Relaxed structures: Fm-3m NaBr(100) on P4/nmm PrOCl(001)

1 cell of NaBr(100) on 1 of PrOCl(001), with [01-1] along [100]; the film is strained by −2.3% and −2.3% in the plane and +1.1% along its normal. The learned potential PET-MAD placed the film on the substrate, for up to three pairs of terminations. DFT then relaxed up to 6 Å on each side of the interface, with the rest of the substrate held and the rest of the film rigid, and the same atoms of each slab alone.

The interface (7 Br, 6 Cl, 7 Na, 6 O and 6 Pr atoms), relaxed in r2SCAN+rVV10:
32
Lattice="4.0679 0 0 0 4.0679 0 0 0 53.76" pbc="T T F"
Cl 2.034 0.002 7.172
Pr 0.004 2.033 8.596
O 0.006 0.001 9.826
O 2.038 2.034 9.823
Pr 2.035 0.001 11.046
Cl 0 2.034 12.42
Cl 2.034 0 14.168
Pr 0 2.034 15.497
O 0 0 16.696
O 2.034 2.034 16.696
Pr 2.034 0 17.895
Cl 0 2.034 19.224
Cl 2.034 0 20.971
Pr 0.001 2.034 22.305
O 0.001 0 23.51
O 2.034 2.034 23.51
Pr 2.035 0 24.715
Cl 0.001 2.035 26.027
Br 2.035 0.001 28.531
Na 0.001 2.035 28.711
Na 2.035 0.002 31.556
Br 0.001 2.036 31.618
Br 2.034 0.004 34.574
Na 0 2.038 34.574
Na 2.034 0.004 37.55
Br 0 2.038 37.55
Br 2.034 0.004 40.527
Na 0 2.038 40.527
Na 2.041 0.005 43.523
Br 0.002 2.035 43.483
Na 0.003 2.034 46.404
Br 2.037 4.067 46.549

The strained slab of Fm-3m NaBr(100) alone (7 Br and 7 Na atoms), relaxed in r2SCAN+rVV10:
14
Lattice="4.0679 0 0 0 4.0679 0 0 0 32" pbc="T T F"
Br 2.033 0.018 7.005
Na 0.001 2.055 7.155
Na 2.032 0.018 10.014
Br 0.002 2.046 10.062
Br 2.033 0.011 13.019
Na 4.067 2.045 13.019
Na 2.033 0.011 15.996
Br 4.067 2.045 15.996
Br 2.033 0.011 18.973
Na 4.067 2.045 18.973
Br 0.002 2.042 21.928
Na 2.04 0.012 21.969
Na 0.003 2.041 24.85
Br 2.036 0.006 24.994
